Relaxed surfaces of BaCuSb (P63/mmc)

Miller indices refer to the conventional cell with roughly a = 4.6 Å, c = 9.2 Å. A slab's termination, or an adsorbate's site, needn't be the most stable one. Unless it was free, the lattice is the bulk crystal's, which may come from another functional.

A (10-12) slab (10 Ba, 10 Cu and 10 Sb atoms), relaxed in r2SCAN:
30
Lattice="4.5941 0 0 0 12.4653 0 0 0 29.0709" pbc="T T F"
Sb 0 7.239 7.983
Ba 2.297 9.776 8.231
Cu 2.297 0.777 8.282
Ba 0 3.848 8.498
Sb 0 0.167 8.877
Cu 2.297 6.403 8.945
Cu 0 10.91 10.922
Sb 2.297 4.614 10.97
Ba 0 7.375 11.431
Ba 2.297 1.144 11.556
Sb 2.297 10.097 11.914
Cu 0 3.782 12.001
Cu 2.297 8.395 13.959
Sb 0 2.145 14.086
Ba 2.297 4.846 14.535
Ba 0 11.079 14.535
Sb 0 7.547 14.985
Cu 2.297 1.297 15.112
Cu 0 5.91 17.07
Sb 2.297 12.061 17.157
Ba 2.297 8.549 17.515
Ba 0 2.318 17.64
Sb 2.297 5.078 18.101
Cu 0 11.247 18.149
Cu 2.297 3.289 20.126
Sb 0 9.525 20.194
Ba 0 5.844 20.573
Cu 2.297 8.915 20.789
Ba 2.297 12.382 20.84
Sb 0 2.454 21.088

A (11-24) slab (14 Ba, 14 Cu and 14 Sb atoms), relaxed in r2SCAN:
42
Lattice="7.9572 0 0 0 13.285 0 0 0 25.7544" pbc="T T F"
Ba 0.099 0.38 7.919
Sb 6.613 3.729 7.914
Ba 7.858 7.023 7.919
Sb 1.344 10.372 7.914
Cu 1.073 3.391 8.38
Cu 6.885 10.033 8.38
Cu 5.417 2.043 9.527
Ba 3.963 5.312 9.521
Cu 2.54 8.685 9.527
Ba 3.995 11.954 9.521
Sb 2.786 1.98 9.56
Sb 5.171 8.623 9.56
Cu 1.372 0.416 11.187
Sb 6.664 0.379 11.151
Sb 1.293 7.021 11.151
Cu 6.585 7.058 11.187
Ba 7.914 3.748 11.308
Ba 0.043 10.39 11.308
Ba 3.979 2.164 12.877
Cu 2.606 5.485 12.877
Sb 5.237 5.485 12.877
Ba 3.979 8.807 12.877
Sb 2.72 12.128 12.877
Cu 5.351 12.128 12.877
Ba 0.043 0.58 14.447
Ba 7.914 7.223 14.447
Sb 1.293 3.949 14.603
Cu 6.585 3.912 14.567
Cu 1.372 10.555 14.567
Sb 6.664 10.592 14.603
Cu 2.54 2.285 16.227
Sb 5.171 2.348 16.194
Ba 3.963 5.659 16.233
Cu 5.417 8.928 16.227
Sb 2.786 8.991 16.194
Ba 3.995 12.301 16.233
Cu 6.885 0.938 17.374
Cu 1.073 7.58 17.374
Sb 1.344 0.599 17.841
Ba 7.858 3.948 17.835
Sb 6.613 7.242 17.841
Ba 0.099 10.59 17.835

A (10-10) slab (8 Ba, 8 Cu and 8 Sb atoms), relaxed in r2SCAN:
24
Lattice="4.5941 0 0 0 9.5952 0 0 0 33.0406" pbc="T T F"
Cu 2.297 2.399 8.388
Sb 0 2.399 9.243
Ba 2.297 4.805 10.563
Ba 2.297 9.588 10.563
Cu 0 2.399 11.875
Sb 0 7.196 11.862
Sb 2.297 2.399 13.187
Cu 2.297 7.196 13.214
Ba 0 4.809 14.526
Ba 0 9.583 14.526
Cu 2.297 2.399 15.849
Sb 2.297 7.196 15.873
Sb 0 2.399 17.168
Cu 0 7.196 17.192
Ba 2.297 0.012 18.514
Ba 2.297 4.786 18.514
Cu 0 2.399 19.827
Sb 0 7.196 19.854
Sb 2.297 2.399 21.179
Cu 2.297 7.196 21.165
Ba 0 0.007 22.477
Ba 0 4.791 22.477
Sb 2.297 7.196 23.797
Cu 0 7.196 24.653

A (10-11) slab (16 Ba, 16 Cu and 16 Sb atoms), relaxed in r2SCAN:
48
Lattice="9.1882 0 0 2.297 10.3873 0 0 0 30.5008" pbc="T T F"
Ba 9.19 4.462 8.186
Cu 2.309 1.568 8.649
Cu 6.873 1.578 8.645
Sb 4.589 1.086 9.389
Sb 9.188 1.221 9.412
Ba 4.601 8.743 9.666
Ba 9.19 8.83 9.764
Sb 2.278 6.159 10.047
Sb 6.915 6.156 10.048
Cu 9.19 5.648 11.331
Cu 4.596 5.651 11.257
Ba 2.363 2.991 11.606
Ba 6.826 2.991 11.607
Cu 4.591 0.157 11.859
Cu 9.189 0.195 11.874
Sb 4.59 10.06 13.042
Sb 9.191 10.086 13.072
Ba 2.298 7.327 13.393
Ba 6.89 7.329 13.393
Sb 4.594 4.63 13.762
Sb 9.19 4.595 13.763
Cu 2.301 4.109 14.992
Cu 6.888 4.104 14.979
Ba 9.197 1.391 15.245
Ba 4.586 1.377 15.256
Cu 4.59 9.046 15.509
Cu 9.191 9.051 15.522
Sb 2.297 8.525 16.739
Sb 6.89 8.56 16.738
Ba 4.593 5.828 17.108
Ba 9.189 5.826 17.108
Sb 6.888 3.07 17.428
Sb 2.301 3.095 17.459
Cu 4.593 2.572 18.626
Cu 9.191 2.611 18.642
Ba 4.529 10.164 18.895
Ba 9.254 10.164 18.894
Cu 2.296 7.504 19.244
Cu 6.889 7.507 19.17
Sb 4.613 6.996 20.453
Sb 9.165 6.999 20.452
Ba 6.89 4.325 20.736
Ba 2.29 4.412 20.835
Sb 4.595 1.546 21.089
Sb 9.193 1.682 21.111
Cu 2.286 1.2 21.852
Cu 6.909 1.19 21.856
Ba 6.889 8.693 22.315
